Relaxed surfaces of Sc2IrAg (Fm-3m)

Miller indices refer to the conventional cell with roughly a = 6.6 Å. A slab's termination, or an adsorbate's site, needn't be the most stable one. Unless it was free, the lattice is the bulk crystal's, which may come from another functional.

A (110) slab (7 Ag, 7 Ir and 14 Sc atoms), relaxed in r2SCAN+rVV10:
28
Lattice="4.6485 0 0 0 6.574 0 0 0 28.8456" pbc="T T F"
Sc 2.324 1.573 7.418
Sc 2.324 5.001 7.418
Ag 0 3.287 7.474
Ir 0 0 7.742
Ir 2.324 3.287 9.721
Ag 2.324 0 9.796
Sc 0 1.648 9.774
Sc 0 4.926 9.774
Ir 0 0 12.13
Sc 2.324 1.647 12.095
Ag 0 3.287 12.107
Sc 2.324 4.927 12.095
Ag 2.324 0 14.423
Sc 0 1.64 14.423
Ir 2.324 3.287 14.423
Sc 0 4.934 14.423
Ir 0 0 16.716
Ag 0 3.287 16.739
Sc 2.324 1.647 16.75
Sc 2.324 4.927 16.75
Ag 2.324 0 19.05
Sc 0 1.648 19.071
Ir 2.324 3.287 19.125
Sc 0 4.926 19.071
Ir 0 0 21.104
Sc 2.324 1.573 21.428
Ag 0 3.287 21.372
Sc 2.324 5.001 21.428

A (111) slab (8 Ag, 8 Ir and 16 Sc atoms), relaxed in r2SCAN+rVV10:
32
Lattice="4.6485 0 0 0 8.0515 0 0 0 30.0821" pbc="T T F"
Ag 0 2.728 7.615
Sc 2.324 1.181 8.383
Sc 0 5.502 8.41
Ir 2.324 4.037 9.413
Ir 0 8.043 9.483
Sc 2.324 6.681 10.244
Sc 0 2.695 10.276
Ag 2.324 1.322 11.202
Ag 0 5.377 11.229
Sc 0 0 12.215
Sc 2.324 4.019 12.16
Ir 0 2.689 13.157
Ir 2.324 6.703 13.16
Sc 2.324 1.341 14.081
Sc 0 5.368 14.092
Ag 2.324 4.019 15.013
Ag 0 0.007 15.069
Sc 0 2.685 16.001
Sc 2.324 6.71 15.99
Ir 2.324 1.337 16.925
Ir 0 5.374 16.922
Sc 0 0.006 17.922
Sc 2.324 4.026 17.867
Ag 0 2.704 18.88
Ag 2.324 6.701 18.853
Sc 2.324 1.331 19.807
Sc 0 5.396 19.838
Ir 2.324 4.035 20.599
Ir 0 8.041 20.669
Sc 0 2.845 21.699
Sc 2.324 6.575 21.672
Ag 2.324 1.298 22.467

A (331) slab (14 Ag, 14 Ir and 28 Sc atoms), relaxed in r2SCAN+rVV10:
56
Lattice="9.2971 0 0 2.3243 10.1313 0 0 0 25.4573" pbc="T T F"
Ag 4.647 2.996 7.514
Sc 2.119 1.753 7.954
Sc 7.176 1.751 7.952
Ir 9.294 0.127 8.525
Ir 4.648 0.201 8.488
Sc 4.688 8.703 8.478
Sc 9.257 8.701 8.477
Ag 6.989 6.916 8.932
Ag 2.305 6.986 8.935
Sc 9.305 5.19 9.235
Sc 4.637 5.293 9.255
Ir 2.311 3.722 9.852
Ir 6.986 3.723 9.855
Sc 4.649 2.175 10.152
Sc 9.295 2.167 10.206
Ag 6.965 0.545 10.507
Ag 2.331 0.553 10.505
Sc 2.323 9.044 10.84
Sc 6.973 9.06 10.79
Ir 4.652 7.437 11.13
Ir 9.293 7.428 11.114
Sc 2.314 5.88 11.529
Sc 6.982 5.876 11.534
Ag 4.646 4.364 11.969
Ag 9.3 4.358 12.001
Sc 2.327 2.706 12.395
Sc 6.97 2.708 12.393
Ir 4.65 1.066 12.713
Ir 9.295 1.066 12.744
Sc 4.646 9.558 13.063
Sc 9.3 9.556 13.065
Ag 2.327 7.9 13.489
Ag 6.97 7.906 13.456
Sc 4.659 6.385 13.928
Sc 9.288 6.388 13.923
Ir 2.321 4.827 14.327
Ir 6.977 4.836 14.343
Sc 4.65 3.22 14.617
Sc 9.297 3.204 14.667
Ag 2.317 1.58 14.952
Ag 6.98 1.588 14.95
Sc 2.324 10.089 15.305
Sc 6.974 10.098 15.251
Ir 4.661 8.542 15.605
Ir 9.284 8.541 15.602
Sc 2.336 6.971 16.202
Sc 6.965 7.074 16.222
Ag 4.668 5.278 16.522
Ag 9.28 5.349 16.525
Ir 4.652 2.006 16.933
Ir 9.298 1.932 16.969
Sc 2.285 3.561 16.98
Sc 7.013 3.563 16.98
Sc 2.53 0.38 17.503
Sc 6.769 0.382 17.505
Ag 2.326 9.269 17.943

A (211) slab (8 Ag, 8 Ir and 16 Sc atoms), relaxed in r2SCAN+rVV10:
32
Lattice="4.6485 0 0 0 11.3866 0 0 0 24.2934" pbc="T T F"
Ag 2.324 9.525 7.427
Sc 2.324 1.036 7.492
Sc 2.324 6.512 7.504
Ir 2.324 3.764 7.855
Sc 0 8.631 8.722
Sc 0 2.91 8.77
Ag 0 5.781 8.794
Ir 0 0.101 8.863
Ir 2.324 7.585 10.072
Sc 2.324 10.441 10.071
Ag 2.324 1.859 10.175
Sc 2.324 4.725 10.206
Sc 0 0.946 11.444
Ag 0 9.454 11.418
Ir 0 3.814 11.545
Sc 0 6.64 11.473
Ir 2.324 11.368 12.749
Sc 2.324 2.849 12.849
Sc 2.324 8.542 12.821
Ag 2.324 5.728 12.875
Ag 0 1.937 14.119
Sc 0 10.457 14.088
Sc 0 4.741 14.223
Ir 0 7.597 14.221
Ir 2.324 3.694 15.431
Sc 2.324 0.886 15.523
Ag 2.324 9.401 15.499
Sc 2.324 6.551 15.572
Ir 0 0.032 16.438
Sc 0 2.759 16.801
Sc 0 8.67 16.789
Ag 0 5.657 16.867
